Relaxed point defects in Hg2Ta2O7 (Fd-3m)

Each is one defect in a periodic cell, named by the atoms that it adds and removes. Nearby atoms may have rearranged, and its site needn't be the most stable one. Unless it was free, the lattice is the bulk crystal's, which may come from another functional.

Ti in place of one Ta atom (Hg16O56Ta15Ti, charge +1), loosely relaxed in r2SCAN:
88
Lattice="0 10.4822 0 -10.4822 0 0 0 0 10.4822" pbc="T T T"
Hg -5.231 0.015 0.046
Ta -7.862 2.626 0.031
Hg -2.817 2.817 0.027
Ta -5.252 5.331 0.028
O -1.257 1.115 0.061
Ta -2.513 7.906 0.089
O -6.581 4.025 0.689
O -1.062 9.06 0.791
O -8.85 9.53 1.065
O -9.238 3.306 1.299
O -3.947 4.558 1.307
O -9.183 6.43 1.346
O -1.929 6.47 1.316
O -4.032 1.252 1.436
O -7.166 1.407 1.442
O -5.875 6.627 1.361
O -3.794 8.551 1.457
O -1.404 3.723 1.879
O -6.427 9.262 2.031
Ta -7.913 10.442 2.543
O -9.614 0.993 2.632
Hg -7.82 5.242 2.632
Ta -2.646 5.221 2.643
Hg -10.458 7.834 2.623
Hg -2.629 0.008 2.654
Hg -5.287 2.615 2.658
Ta -10.471 2.729 2.701
Ta -5.198 7.911 2.675
O -3.877 6.531 3.355
O -1.185 5.719 3.827
O -1.331 1.868 3.879
O -3.291 3.889 3.941
O -8.584 9.159 3.877
O -6.749 0.695 4.027
O -9.683 3.751 4.02
O -6.524 3.96 3.968
O -6.525 7.21 3.956
O -1.335 9.167 3.97
O -4.566 9.174 4.072
O -9.154 6.49 4.543
O -3.984 1.294 4.624
Ta -7.878 7.855 5.232
Ta -5.36 0.046 5.251
Ta -2.625 2.591 5.258
Ta -10.48 5.253 5.303
Hg -5.228 5.264 5.272
Hg -2.648 7.909 5.262
Hg -0.022 10.47 5.276
Hg -7.808 2.659 5.353
O -1.258 3.862 5.869
O -6.632 9.197 5.948
O -9.138 4.533 6.55
O -0.724 6.533 6.509
O -9.262 8.51 6.468
O -9.162 1.291 6.566
O -1.922 1.266 6.565
O -5.92 1.359 6.622
O -3.892 3.292 6.568
O -7.217 6.565 6.555
O -3.93 6.586 6.58
O -4.063 9.861 6.694
O -6.492 3.997 7.225
O -1.39 9.162 7.207
Ta -0.027 7.887 7.848
Hg -7.836 0.026 7.899
Hg 0 2.64 7.892
Ta -5.21 2.677 7.908
Ta -7.874 5.259 7.881
Hg -2.621 5.312 7.898
Hg -5.24 7.876 7.886
Ta -2.713 10.479 7.861
O -9.208 6.55 8.5
O -3.808 1.437 8.622
O -1.078 0.758 9.118
O -1.271 4.066 9.111
O -9.777 9.188 9.06
O -8.514 3.901 9.152
O -4.549 4.049 9.174
O -6.598 6.009 9.216
O -1.319 7.217 9.167
O -6.459 9.233 9.153
O -6.469 2.001 9.252
O -3.15 9.322 9.352
O -9.055 1.222 9.933
O -3.936 6.673 9.884
Hg -10.478 5.235 10.478
Hg -7.814 7.782 10.463
Ti -10.24 10.29 10.463

Ti in place of one Ta atom (Hg16O56Ta15Ti, charge +3), loosely relaxed in r2SCAN:
88
Lattice="0 10.4822 0 -10.4822 0 0 0 0 10.4822" pbc="T T T"
Hg -5.224 0.039 0.023
O -1.408 0.758 0.02
Hg -2.785 2.773 0.042
Hg -0.012 5.229 0.019
Ta -5.26 5.293 0.034
Ti -10.056 10.26 0.038
Ta -7.874 2.669 0.05
Ta -2.598 7.866 0.055
O -6.581 4.047 0.702
O -1.074 9.229 0.888
O -8.765 9.478 1.075
O -9.209 3.378 1.335
O -3.929 4.577 1.296
O -1.906 6.512 1.33
O -5.859 6.661 1.31
O -3.993 1.335 1.385
O -7.16 1.434 1.427
O -9.227 6.497 1.386
O -3.785 8.583 1.447
O -1.381 3.714 1.868
O -6.398 9.32 2.037
O -9.633 0.984 2.527
Ta -2.642 5.236 2.64
Hg -0.009 7.839 2.627
Ta -7.883 10.474 2.567
Hg -2.639 0.013 2.673
Hg -5.277 2.645 2.666
Ta -10.458 2.726 2.718
Hg -7.848 5.274 2.664
Ta -5.208 7.922 2.667
O -3.892 6.528 3.331
O -1.31 1.849 3.896
O -3.274 3.88 3.927
O -1.205 5.724 3.852
O -6.57 7.237 3.908
O -1.31 9.104 3.95
O -8.596 9.219 3.889
O -6.749 0.745 4.023
O -6.524 3.983 3.968
O -9.684 3.749 4.051
O -4.559 9.17 4.062
O -9.215 6.538 4.525
O -3.971 1.288 4.604
Ta -5.36 0.053 5.219
Ta -7.896 7.881 5.225
Hg -2.641 7.869 5.247
Ta -2.633 2.601 5.254
Hg -5.237 5.265 5.265
Ta -0.006 5.255 5.313
Hg -0.025 10.469 5.286
Hg -7.802 2.679 5.37
O -1.275 3.869 5.892
O -6.64 9.206 5.914
O -7.236 6.569 6.523
O -9.267 8.53 6.478
O -9.172 1.315 6.617
O -5.904 1.341 6.618
O -1.916 1.256 6.571
O -3.894 3.276 6.57
O -9.149 4.537 6.562
O -0.715 6.51 6.571
O -3.928 6.564 6.562
O -4.086 9.807 6.649
O -6.498 3.985 7.229
O -1.38 9.154 7.214
Hg -5.262 7.859 7.845
Ta -2.759 10.452 7.783
Hg -7.812 0.026 7.881
Hg -10.466 2.651 7.873
Ta -5.226 2.659 7.91
Hg -2.632 5.24 7.87
Ta -7.865 5.268 7.876
Ta -0.02 7.882 7.86
O -9.178 6.572 8.523
O -3.826 1.397 8.612
O -1.307 3.929 9.145
O -9.737 9.207 9.086
O -6.445 9.237 9.13
O -1.141 0.678 9.168
O -8.527 3.939 9.174
O -4.531 4.031 9.177
O -6.553 6.003 9.182
O -1.252 7.245 9.248
O -6.508 2.014 9.254
O -3.116 9.306 9.326
O -3.909 6.662 9.857
O -9.151 1.303 9.974
Hg -7.755 7.736 10.448

Ti in place of one Ta atom (Hg16O56Ta15Ti, charge +2, atomic moments summing to 0.9 μB), loosely relaxed in r2SCAN:
88
Lattice="0 10.4822 0 -10.4822 0 0 0 0 10.4822" pbc="T T T"
Hg -5.224 0.026 0.042
O -1.313 0.98 0.021
Ta -7.872 2.637 0.041
Hg -2.84 2.842 0.015
Hg 0 5.226 0.008
Ta -5.256 5.326 0.032
Ti -10.114 10.208 0.019
Ta -2.539 7.915 0.073
O -6.576 4.012 0.683
O -1.09 9.139 0.776
O -8.814 9.475 1.103
O -9.236 3.314 1.305
O -3.949 4.58 1.315
O -1.914 6.493 1.308
O -4 1.29 1.414
O -7.174 1.399 1.425
O -9.191 6.445 1.366
O -5.879 6.628 1.363
O -3.802 8.562 1.444
O -1.402 3.703 1.862
O -6.422 9.284 2.042
O -9.632 0.977 2.609
Ta -2.636 5.237 2.635
Hg -7.83 5.252 2.647
Hg -10.475 7.826 2.633
Ta -7.899 10.459 2.568
Hg -2.629 0.008 2.663
Hg -5.273 2.632 2.654
Ta -10.47 2.72 2.711
Ta -5.2 7.919 2.676
O -3.864 6.543 3.343
O -1.168 5.722 3.816
O -1.33 1.872 3.897
O -3.278 3.906 3.943
O -8.579 9.182 3.896
O -6.754 0.736 4.02
O -9.679 3.748 4.026
O -6.518 3.973 3.962
O -6.523 7.225 3.961
O -1.33 9.148 3.973
O -4.565 9.193 4.056
O -3.982 1.309 4.62
O -9.15 6.5 4.562
Ta -5.367 0.06 5.217
Ta -7.875 7.868 5.241
Hg -2.645 7.893 5.248
Ta -2.629 2.611 5.261
Ta -10.476 5.257 5.298
Hg -5.23 5.273 5.266
Hg -0.025 10.477 5.278
Hg -7.806 2.676 5.355
O -1.266 3.879 5.884
O -6.635 9.22 5.934
O -9.14 4.535 6.55
O -0.722 6.536 6.511
O -9.261 8.521 6.48
O -9.173 1.309 6.591
O -1.929 1.28 6.583
O -5.913 1.356 6.611
O -3.9 3.301 6.573
O -7.211 6.582 6.572
O -3.922 6.585 6.572
O -4.082 9.831 6.656
O -6.501 3.991 7.224
O -1.367 9.193 7.235
Ta -0.031 7.875 7.845
Ta -2.766 10.468 7.797
Hg -7.82 0.025 7.893
Hg -10.457 2.667 7.854
Ta -5.23 2.667 7.906
Ta -7.877 5.262 7.879
Hg -2.616 5.28 7.882
Hg -5.249 7.863 7.877
O -9.225 6.533 8.503
O -3.815 1.428 8.617
O -1.274 3.984 9.113
O -9.718 9.149 9.084
O -1.11 0.693 9.187
O -6.496 1.994 9.244
O -8.521 3.906 9.159
O -4.557 4.048 9.172
O -6.596 6.001 9.218
O -1.315 7.22 9.177
O -6.451 9.229 9.154
O -3.149 9.324 9.325
O -3.934 6.675 9.882
O -9.114 1.234 9.951
Hg -7.775 7.739 10.466
